Relaxed structures: I4/mcm RbN3(112) on I4/mcm KN3(112)

1 cell of RbN3(112) on 1 of KN3(112), with [11-1] along [11-1]; the film is strained by −3.1% and −4.3% in the plane and +2.9% along its normal. The learned potential PET-MAD placed the film on the substrate, for up to three pairs of terminations. DFT then relaxed up to 6 Å on each side of the interface, with the rest of the substrate held and the rest of the film rigid, and the same atoms of each slab alone.

The interface (14 K, 84 N and 14 Rb atoms), relaxed in r2SCAN+rVV10:
112
Lattice="5.5027 0 0 0 8.5679 0 0 0 51.2" pbc="T T F"
N 0.662 6.427 6.646
N 5.132 0.967 7.249
N 5.136 2.143 7.247
N 5.138 3.32 7.239
K 2.355 4.36 7.212
K 2.354 8.493 7.212
N 5.174 6.428 7.262
N 4.171 6.428 7.887
N 2.657 2.143 9.042
N 1.78 2.145 9.826
K 4.556 4.296 9.888
N 1.808 5.249 9.9
N 1.808 6.424 9.894
N 1.805 7.598 9.894
K 4.552 8.562 9.89
N 0.905 2.145 10.609
N 4.923 6.426 11.854
K 1.251 0 12.596
N 4.003 0.96 12.596
N 4.003 2.142 12.596
N 4.003 3.324 12.596
K 1.251 4.284 12.596
N 4.003 6.426 12.596
N 3.083 6.426 13.338
N 1.587 2.142 14.543
K 3.419 0 15.285
N 0.667 2.142 15.285
K 3.419 4.284 15.285
N 0.667 5.244 15.285
N 0.667 6.426 15.285
N 0.667 7.608 15.285
N 5.25 2.142 16.026
N 3.755 6.426 17.232
K 0.084 0 17.973
N 2.835 0.96 17.973
N 2.835 2.142 17.973
N 2.835 3.324 17.973
K 0.084 4.284 17.973
N 2.835 6.426 17.973
N 1.915 6.426 18.715
N 0.441 2.14 19.936
N 5.037 2.139 20.686
K 2.287 4.282 20.672
N 5.036 5.246 20.686
N 5.035 6.423 20.684
N 5.033 7.599 20.681
K 2.285 8.566 20.672
N 4.131 2.138 21.436
N 2.636 6.421 22.648
N 1.722 0.96 23.361
N 1.72 2.136 23.358
N 1.719 3.313 23.357
K 4.479 4.288 23.389
N 1.722 6.421 23.388
K 4.481 8.553 23.388
N 0.808 6.42 24.129
N 4.73 2.135 25.306
Rb 1.22 0.042 26.225
N 3.976 2.134 26.209
Rb 1.222 4.228 26.222
N 3.969 5.242 26.183
N 3.967 6.418 26.181
N 3.966 7.594 26.18
N 3.223 2.132 27.114
N 1.555 6.418 28.276
N 0.779 0.956 29.18
N 0.777 2.132 29.177
N 0.774 3.308 29.172
Rb 3.522 4.316 29.157
N 0.772 6.417 29.154
Rb 3.525 8.516 29.162
N 5.49 6.417 30.031
N 3.885 2.135 31.274
N 3.029 2.135 32.088
Rb 0.273 4.271 32.092
N 3.022 5.252 32.068
N 3.029 6.419 32.088
N 3.035 7.586 32.108
Rb 0.281 8.566 32.086
N 2.172 2.136 32.902
N 0.633 6.418 34.185
N 5.272 0.968 34.98
N 5.279 2.135 34.999
N 5.286 3.302 35.019
Rb 2.531 4.282 34.997
N 5.279 6.419 35
Rb 2.523 8.555 35.003
N 4.422 6.42 35.813
N 2.883 2.135 37.096
N 2.026 2.135 37.911
Rb 4.773 4.271 37.914
N 2.019 5.252 37.891
N 2.026 6.419 37.91
N 2.033 7.586 37.93
Rb 4.781 8.566 37.908
N 1.169 2.136 38.724
N 5.069 6.426 40.028
Rb 1.579 4.307 40.822
Rb 1.571 8.543 40.837
N 4.323 0.963 40.906
N 4.329 2.138 40.917
N 4.334 3.312 40.924
N 4.319 6.428 40.932
N 3.565 6.429 41.834
N 1.912 2.148 42.942
N 1.009 5.256 43.644
N 1.028 2.153 43.725
N 1.012 6.432 43.665
N 1.019 7.607 43.691
Rb 3.786 0.066 43.842
Rb 3.775 4.229 43.846
N 0.159 2.155 44.505

The strained slab of I4/mcm RbN3(112) alone (42 N and 14 Rb atoms), relaxed in r2SCAN+rVV10:
56
Lattice="5.5027 0 0 0 8.5679 0 0 0 33.6" pbc="T T F"
N 4.939 2.135 7.293
Rb 1.302 0.051 7.984
Rb 1.305 4.215 7.983
N 4.077 2.133 8.085
N 4.077 5.24 8.144
N 4.076 6.417 8.141
N 4.073 7.594 8.136
N 3.201 2.131 8.879
N 1.531 6.416 9.988
N 0.77 0.955 10.91
N 0.769 2.131 10.909
N 0.769 3.307 10.908
N 0.775 6.417 10.89
Rb 3.521 4.305 10.97
Rb 3.521 8.524 10.974
N 0.024 6.416 11.795
N 3.925 2.134 13.077
N 3.069 2.135 13.891
Rb 0.313 4.271 13.894
N 3.062 5.252 13.871
N 3.069 6.419 13.891
N 3.075 7.586 13.911
Rb 0.321 8.566 13.888
N 2.212 2.136 14.705
N 0.673 6.418 15.988
N 5.312 0.968 16.782
N 5.319 2.135 16.802
N 5.325 3.302 16.822
Rb 2.571 4.282 16.799
N 5.319 6.419 16.802
Rb 2.563 8.555 16.805
N 4.462 6.42 17.616
N 2.923 2.134 18.899
N 2.066 2.135 19.713
Rb 4.813 4.271 19.716
N 2.059 5.252 19.693
N 2.066 6.419 19.713
N 2.073 7.586 19.733
Rb 4.821 8.566 19.71
N 1.209 2.136 20.527
N 5.109 6.425 21.831
Rb 1.619 4.306 22.624
Rb 1.611 8.543 22.64
N 4.363 0.962 22.708
N 4.369 2.137 22.72
N 4.374 3.312 22.727
N 4.359 6.428 22.735
N 3.605 6.428 23.637
N 1.952 2.148 24.745
N 1.049 5.256 25.447
N 1.068 2.152 25.527
N 1.052 6.431 25.468
N 1.058 7.606 25.494
Rb 3.826 0.066 25.644
Rb 3.815 4.229 25.649
N 0.199 2.155 26.308
